Relaxed surfaces of CuGeAsTe (R3m)

Miller indices refer to the conventional cell with roughly a = 4.2 Å, c = 20.4 Å. A slab's termination, or an adsorbate's site, needn't be the most stable one. Unless it was free, the lattice is the bulk crystal's, which may come from another functional.

A (0001) slab with C added as an adsorbate (6 As, 1 C, 6 Cu, 6 Ge and 6 Te atoms), relaxed in RPBE with the first 18 atoms held:
25
Lattice="0 7.2956 0 -6.3182 3.6478 0 0 0 25.5603" pbc="T T F"
Cu -2.106 1.216 6.432
Cu -4.212 4.864 6.432
Cu 0 4.864 6.432
Te 0 0 6.612
Te -2.106 3.648 6.612
Te -4.212 7.296 6.612
Ge 0 0 9.349
Ge -2.106 3.648 9.349
Ge -4.212 7.296 9.349
As -4.212 2.432 10.326
As 0 2.432 10.326
As -2.106 6.08 10.326
Cu -4.212 2.432 12.734
Cu 0 2.432 12.734
Cu -2.106 6.08 12.734
Te -2.106 1.216 13.522
Te -4.212 4.864 13.522
Te 0 4.864 13.522
Ge -3.243 9.131 15.983
Ge -3.678 4.915 16.154
Ge -6.312 7.968 16.167
C -4.717 3.244 16.358
As -0.014 6.615 17.122
As -1.948 3.498 17.338
As -4.233 7.145 17.259

A (0001) slab (6 As, 6 Cu, 6 Ge and 6 Te atoms), relaxed in RPBE with the first 18 atoms held:
24
Lattice="0 7.2956 0 -6.3182 3.6478 0 0 0 25.5603" pbc="T T F"
Cu -2.106 1.216 6.432
Cu -4.212 4.864 6.432
Cu 0 4.864 6.432
Te 0 0 6.612
Te -2.106 3.648 6.612
Te -4.212 7.296 6.612
Ge 0 0 9.349
Ge -2.106 3.648 9.349
Ge -4.212 7.296 9.349
As -4.212 2.432 10.326
As 0 2.432 10.326
As -2.106 6.08 10.326
Cu -4.212 2.432 12.734
Cu 0 2.432 12.734
Cu -2.106 6.08 12.734
Te -2.106 1.216 13.522
Te -4.212 4.864 13.522
Te 0 4.864 13.522
Ge -3.768 4.778 16.147
Ge -6.02 8.171 16.147
Ge -2.896 1.673 16.203
As -4.9 2.829 17.252
As -1.763 3.697 17.275
As -4.082 6.975 17.276

A (01-12) slab (5 As, 5 Cu, 5 Ge and 5 Te atoms), relaxed in r2SCAN+rVV10 with the first 7 atoms held:
20
Lattice="4.0927 0 0 0 7.0815 0 0 0 28.4932" pbc="T T F"
Te 2.046 3.597 11.34
Cu 2.046 3.544 13.828
Ge 0 7.042 13.812
As 2.046 5.746 14.607
Te 0 2.414 14.681
Cu 0 2.362 17.169
Ge 2.046 5.86 17.154
Ge 0 1.372 7.105
Te 0 4.056 7.642
As 2.046 0.415 8.339
Cu 2.046 5.116 8.705
Cu 0 4.651 10.214
Ge 2.046 1.06 10.648
As 0 6.847 11.36
As 0 4.587 17.882
Te 2.046 1.24 18.106
Ge 0 4.603 20.393
Cu 2.046 1.097 20.623
As 2.046 3.408 21.176
Te 0 6.97 21.518

A (10-14) slab (5 As, 5 Cu, 5 Ge and 5 Te atoms), relaxed in r2SCAN+rVV10 with the first 8 atoms held:
20
Lattice="4.0927 0 0 0 8.1791 0 0 0 27.3747" pbc="T T F"
Te 0 2.102 11.438
As 0 6.011 11.566
Cu 0 4.105 12.916
Ge 0 8.158 12.942
Te 2.046 4.15 14.331
As 2.046 8.059 14.459
Ge 2.046 2.026 15.835
Cu 2.046 6.153 15.809
Ge 0 4.837 7.467
Cu 0 7.147 7.616
Te 2.046 0.056 8.418
As 2.046 4.03 8.749
Cu 2.046 2.039 9.998
Ge 2.046 6.122 10.072
As 0 1.7 17.193
Te 0 6.116 17.42
Ge 0 3.736 18.607
Cu 0 0.041 18.862
As 2.046 3.418 20.078
Te 2.046 0.773 20.194

A (11-26) slab (7 As, 7 Cu, 7 Ge and 7 Te atoms), relaxed in r2SCAN+rVV10 with the first 12 atoms held:
28
Lattice="7.0887 0 0 2.3629 7.8303 0 0 0 25.2512" pbc="T T F"
As 2.363 7.692 10.619
Te 8.27 3.966 10.735
Ge 4.726 0.678 11.119
Cu 5.907 4.631 11.143
As 5.907 6.623 12.364
Te 4.726 2.896 12.479
Cu 2.363 3.562 12.887
Ge 3.544 7.438 12.864
As 2.363 5.553 14.108
Te 1.181 1.827 14.224
Cu 5.907 2.492 14.632
Ge 7.089 6.369 14.608
Te 8.642 6.882 7.056
As 6.949 1.631 7.271
Ge 4.624 2.566 7.522
Cu 6.471 6.582 8.225
Te 4.745 4.88 8.871
As 3.483 0.876 9.006
Cu 2.317 5.768 9.235
Ge 1.127 1.682 9.416
As 5.874 4.594 15.733
Te 4.588 0.742 16.021
Ge 3.526 5.36 16.316
Cu 2.232 1.467 16.573
Cu 6.91 1.255 16.75
Ge 7.195 3.497 17.576
As 2.492 3.601 17.62
Te 3.563 7.351 17.949

A (0 1 -1 14) slab (8 As, 8 Cu, 8 Ge and 8 Te atoms), relaxed in r2SCAN+rVV10 with the first 13 atoms held:
32
Lattice="4.0927 0 0 0 17.8366 0 0 0 24.0328" pbc="T T F"
Te 2.046 3.306 9.988
Ge 2.046 13.595 10.228
Cu 0 4.694 10.27
As 2.046 8.855 11.11
Te 0 0.019 11.315
Cu 2.046 1.407 11.597
Ge 0 10.308 11.555
As 0 5.568 12.436
Te 2.046 14.569 12.641
Ge 2.046 7.022 12.881
Cu 0 15.957 12.923
As 2.046 2.281 13.763
Te 0 11.282 13.968
Te 2.046 9.739 7.008
As 0 0.624 7.239
Ge 2.046 2.069 7.603
Cu 0 10.732 7.996
As 2.046 15.294 8.422
Te 0 6.578 8.645
Cu 2.046 8.046 8.867
Ge 0 16.706 8.961
As 0 12.141 9.82
Ge 0 3.713 14.202
Cu 2.046 12.72 14.364
As 0 17.364 14.902
Cu 0 9.056 14.999
Te 2.046 7.728 15.449
Ge 2.046 0.802 15.841
Ge 0 15.192 15.864
Cu 2.046 5.423 16.36
As 2.046 13.932 16.418
Te 0 4.068 16.787

A (10-17) slab (14 As, 14 Cu, 14 Ge and 14 Te atoms), relaxed in r2SCAN+rVV10 with the first 28 atoms held:
56
Lattice="8.1853 0 0 -2.0463 10.6282 0 0 0 29.8435" pbc="T T F"
Ge 2.046 9.026 11.381
Ge 6.139 9.026 11.381
Te 2.046 2.79 11.582
Te 6.139 2.79 11.582
Cu 2.046 5.119 12.459
Cu 6.139 5.119 12.459
As 0 9.344 12.868
As 4.093 9.344 12.868
Ge 2.046 1.156 13.607
Ge 6.139 1.156 13.607
Te 0 5.548 13.809
Te 4.093 5.548 13.809
Cu 0 7.877 14.685
Cu 4.093 7.877 14.685
As 0 1.474 15.094
As 4.093 1.474 15.094
Ge 0 3.914 15.834
Ge 4.093 3.914 15.834
Te 2.046 8.306 16.035
Te 6.139 8.306 16.035
Cu 0 0.007 16.912
Cu 4.093 0.007 16.912
As 2.046 4.232 17.32
As 6.139 4.232 17.32
Ge 2.046 6.672 18.06
Ge 6.139 6.672 18.06
Te 2.046 0.436 18.261
Te 6.139 0.436 18.261
Te 0.082 7.359 6.973
Cu 0.013 9.396 8.35
As 3.286 4.228 8.725
Cu 4.032 9.076 8.727
As 0.925 3.999 8.778
Ge 3.949 6.707 9.097
Te 6.099 10.484 9.188
Te 2.047 10.565 9.235
Ge 0.091 6.304 9.27
Cu 4.075 2.369 10.122
Cu 0.029 2.214 10.195
As 6.098 6.578 10.651
As 2.071 6.701 10.775
Cu 6.132 2.816 19.221
Cu 1.902 2.801 19.296
As -0.001 6.796 19.469
As 4.136 6.903 19.514
Ge 0.005 9.158 20.062
Ge 4.253 9.315 20.144
Te 4.069 3.228 20.738
Te -0.154 3.375 20.9
Ge 1.283 1.266 21.303
Cu 0.856 5.647 21.349
Cu 3.428 5.612 21.36
As 2.076 9.5 21.452
As 6.3 9.672 21.573
Ge 3.473 1.291 22.599
Te 2.122 7.172 22.861

A (0 1 -1 17) slab (10 As, 10 Cu, 10 Ge and 10 Te atoms), relaxed in r2SCAN+rVV10 with the first 16 atoms held:
40
Lattice="4.0927 0 0 2.0463 21.165 0 0 0 25.2056" pbc="T T F"
Te 4.093 15.043 10.484
As 4.093 2.709 10.833
Cu 2.046 16.411 10.852
Ge 2.046 4.132 11.368
Te 2.046 11.68 11.602
Cu 4.093 13.047 11.97
As 4.093 20.511 11.951
Ge 4.093 0.769 12.486
Te 4.093 8.316 12.72
Cu 2.046 9.684 13.088
As 2.046 17.147 13.068
Ge 4.093 18.57 13.604
Te 2.046 4.953 13.838
Cu 4.093 6.32 14.206
As 4.093 13.784 14.186
Ge 2.046 15.207 14.722
Te 4.093 3.767 6.825
As 2.046 12.544 7.587
Cu 2.046 4.737 7.826
Ge 4.093 13.956 8.029
Te 2.046 0.538 8.426
Cu 4.093 1.987 8.58
As 4.093 9.291 8.574
Ge 2.046 10.667 9.184
Te 2.046 18.295 9.173
As 2.046 6.039 9.727
Cu 4.093 19.596 9.781
Ge 4.093 7.459 10.237
Te 4.093 1.549 15.028
As 2.046 10.71 15.254
Cu 2.046 2.983 15.444
Cu 2.046 20.419 15.881
Ge 4.093 12.06 16.022
As 4.093 7.734 16.183
Te 4.093 19.071 16.237
Ge 4.093 5.479 16.915
Cu 4.093 16.724 17.008
Ge 2.046 8.963 17.116
Te 2.046 15.35 17.322
As 2.046 4.215 17.487

A (0 1 -1 11) slab (7 As, 7 Cu, 7 Ge and 7 Te atoms), relaxed in r2SCAN+rVV10 with the first 12 atoms held:
28
Lattice="4.0927 0 0 2.0463 14.6102 0 0 0 25.1381" pbc="T T F"
As 2.046 9.377 10.369
Ge 4.093 10.865 10.68
Te 4.093 0.597 11.376
Cu 2.046 2.004 11.53
As 4.093 6.224 11.988
Ge 2.046 7.713 12.3
Te 4.093 12.054 12.995
Cu 2.046 13.462 13.15
As 2.046 3.072 13.608
Ge 4.093 4.56 13.919
Te 2.046 8.902 14.615
Cu 4.093 10.309 14.769
As 4.093 0.84 7.241
Ge 2.046 2.35 7.4
Te 4.093 6.735 7.771
Cu 2.046 7.833 8.655
As 4.093 12.409 8.74
Ge 2.046 13.881 9.103
Te 2.046 3.735 9.746
Cu 4.093 5.242 9.786
As 4.093 0.142 15.072
Ge 2.046 1.507 15.619
Cu 2.046 6.775 15.837
Te 4.093 5.504 16.396
Ge 2.046 12.812 16.5
As 4.093 11.511 16.87
Cu 4.093 3.319 17.565
Te 2.046 2.025 18.156

A (0 1 -1 11) slab (7 As, 7 Cu, 7 Ge and 7 Te atoms), relaxed in r2SCAN+rVV10 with the first 12 atoms held:
28
Lattice="4.0927 0 0 2.0463 14.6102 0 0 0 24.9009" pbc="T T F"
Te 2.046 14.054 10.369
Cu 2.046 0.851 10.524
As 4.093 5.071 10.982
Ge 2.046 6.559 11.293
Te 4.093 10.901 11.988
Cu 2.046 12.309 12.143
As 2.046 1.918 12.601
Ge 4.093 3.406 12.913
Te 2.046 7.748 13.608
Cu 4.093 9.156 13.762
As 2.046 13.376 14.221
Ge 2.046 0.254 14.532
Te 4.093 5.587 6.825
Cu 2.046 6.664 7.706
As 4.093 11.21 7.79
Ge 2.046 12.709 8.025
Te 2.046 2.584 8.737
Cu 4.093 4.071 8.827
As 2.046 8.201 9.421
Ge 4.093 9.681 9.676
Te 4.093 4.483 15.329
Cu 2.046 5.993 15.462
As 4.093 10.771 15.587
Ge 2.046 12.103 16.428
Cu 4.093 2.286 16.476
Ge 4.093 8.643 16.648
Te 2.046 0.961 17.036
As 2.046 7.459 17.356

A (01-15) slab (6 As, 6 Cu, 6 Ge and 6 Te atoms), relaxed in r2SCAN+rVV10 with the first 10 atoms held:
24
Lattice="4.0927 0 0 2.0463 8.914 0 0 0 29.2562" pbc="T T F"
Te 2.046 7.074 11.509
Ge 4.093 2.776 12.439
As 2.046 1.276 12.689
Cu 2.046 6.092 13.796
Te 4.093 4.725 14.163
Ge 2.046 0.427 15.093
As 2.046 7.842 15.344
Cu 4.093 3.744 16.45
Te 2.046 2.376 16.818
Ge 2.046 6.992 17.747
Ge 4.093 7.003 6.929
As 2.046 5.566 7.473
Te 2.046 0.275 8.578
Cu 4.093 1.624 8.935
Ge 2.046 5.071 9.821
As 4.093 3.596 10.123
Cu 4.093 8.488 11.011
As 4.093 5.528 17.967
Cu 2.046 1.438 19.139
Te 4.093 0.013 19.506
Ge 4.093 4.564 20.304
As 2.046 3.195 20.67
Cu 2.046 7.304 21.363
Te 4.093 6.255 22.294

A (1 0 -1 16) slab (18 As, 18 Cu, 18 Ge and 18 Te atoms), relaxed in r2SCAN+rVV10 with the first 24 atoms held:
72
Lattice="8.1853 0 0 0 20.0473 0 0 0 23.9108" pbc="T T F"
Te 2.046 14.216 10.671
Te 6.139 14.216 10.671
Cu 2.046 16.704 10.721
Cu 6.139 16.704 10.721
Ge 2.046 6.665 10.764
Ge 6.139 6.665 10.764
As 2.046 4.119 10.88
As 6.139 4.119 10.88
Cu 0 -0.001 11.902
Cu 4.093 -0.001 11.902
Ge 0 10.007 11.944
Ge 4.093 10.007 11.944
Te 0 17.558 11.851
Te 4.093 17.558 11.851
As 0 7.461 12.06
As 4.093 7.461 12.06
Te 2.046 0.853 13.031
Te 6.139 0.853 13.031
Cu 2.046 3.341 13.082
Cu 6.139 3.341 13.082
Ge 2.046 13.349 13.125
Ge 6.139 13.349 13.125
As 2.046 10.803 13.24
As 6.139 10.803 13.24
Te 0.018 3.67 7.039
Te 4.104 3.67 7.053
As 4.885 14.447 7.31
As 7.38 14.447 7.31
Cu 0.008 6.007 7.696
Cu 4.096 6.009 7.702
Ge 4.257 16.629 8.002
Ge 8.002 16.629 7.999
Ge 2.04 0.345 8.102
Ge 6.137 0.51 8.117
Te 2.051 7.338 8.183
Te 6.146 7.331 8.18
As 2.037 17.689 8.559
As 6.13 18.01 8.687
Cu 2.047 9.679 8.915
Cu 6.14 9.675 8.914
Te 0.001 10.934 9.441
Te 4.094 10.934 9.442
Cu 4.106 13.512 9.396
Cu 8.171 13.51 9.395
Ge 0.009 3.277 9.581
Ge 4.082 3.272 9.594
As 0.012 0.803 9.707
As 4.078 0.798 9.703
Te 4.066 4.236 14.293
Te 0.052 4.381 14.274
Cu 4.069 6.773 14.336
Ge 0.01 16.655 14.303
Ge 4.022 16.653 14.302
Cu 8.1 6.942 14.359
As 0.041 14.107 14.409
As 4.043 14.107 14.413
Ge 6.02 19.671 15.402
Ge 1.993 19.89 15.417
Te 2.028 7.659 15.518
Cu 6.135 10.067 15.49
Ge 6.918 2.573 15.575
Cu 2.03 10.195 15.551
As 6.099 17.214 15.632
Te 6.059 7.527 15.657
As 2.011 17.382 15.672
Cu 0.697 12.381 15.806
Cu 3.32 12.374 15.772
As 8.032 0.581 16.586
As 4.075 0.493 16.701
Ge 4.656 3.009 16.674
Te 4.14 10.421 16.992
Te 8.115 10.414 17.02

A (1 0 -1 16) slab (18 As, 18 Cu, 18 Ge and 18 Te atoms), relaxed in r2SCAN+rVV10 with the first 32 atoms held:
72
Lattice="8.1853 0 0 0 20.0473 0 0 0 24.8822" pbc="T T F"
Te 2.046 14.216 10.671
Te 6.139 14.216 10.671
Cu 2.046 16.704 10.721
Cu 6.139 16.704 10.721
Ge 2.046 6.665 10.764
Ge 6.139 6.665 10.764
As 2.046 4.119 10.88
As 6.139 4.119 10.88
Cu 0 -0.001 11.902
Cu 4.093 -0.001 11.902
Ge 0 10.007 11.944
Ge 4.093 10.007 11.944
Te 0 17.558 11.851
Te 4.093 17.558 11.851
As 0 7.461 12.06
As 4.093 7.461 12.06
Te 2.046 0.853 13.031
Te 6.139 0.853 13.031
Cu 2.046 3.341 13.082
Cu 6.139 3.341 13.082
Ge 2.046 13.349 13.125
Ge 6.139 13.349 13.125
As 2.046 10.803 13.24
As 6.139 10.803 13.24
Te 0 4.195 14.211
Te 4.093 4.195 14.211
Cu 0 6.683 14.262
Cu 4.093 6.683 14.262
Ge 0 16.691 14.305
Ge 4.093 16.691 14.305
As 0 14.145 14.42
As 4.093 14.145 14.42
Te 0.059 3.48 7.061
Ge 4.256 16.935 7.33
As 7.373 14.59 7.494
As 4.956 14.603 7.65
Cu 0.016 5.849 7.673
Te 6.118 7.141 8.125
Te 2.092 7.152 8.133
Ge 6.163 0.533 8.179
Cu 4.1 5.605 8.163
Ge 7.967 16.801 8.225
Ge 2.02 0.325 8.266
As 2.067 17.741 8.605
As 5.99 18.084 8.718
Cu 2.055 9.505 8.863
Cu 6.146 9.498 8.851
Ge 4.081 3.582 9.386
Te 0.006 10.792 9.377
Te 4.102 10.787 9.39
Cu 4.108 13.318 9.528
Cu 8.169 13.347 9.454
Ge 0.014 3.309 9.612
As 4.091 1.07 9.687
As 8.173 0.839 9.759
Te 2.051 7.575 15.414
Ge 2.106 19.907 15.436
Te 6.141 7.533 15.47
Cu 6.15 10.047 15.471
Cu 2.045 10.1 15.476
Ge 6.272 19.725 15.462
As 6.151 17.201 15.684
As 2.061 17.412 15.66
Ge 5.338 2.582 15.784
Cu 4.787 13.357 16.502
Cu 7.474 13.36 16.495
Te 4.109 10.982 16.629
Te 8.177 10.992 16.633
As 0.049 0.57 16.731
As 4.236 0.569 16.671
Ge 7.695 3.079 16.655
Te 6.136 15.058 17.667
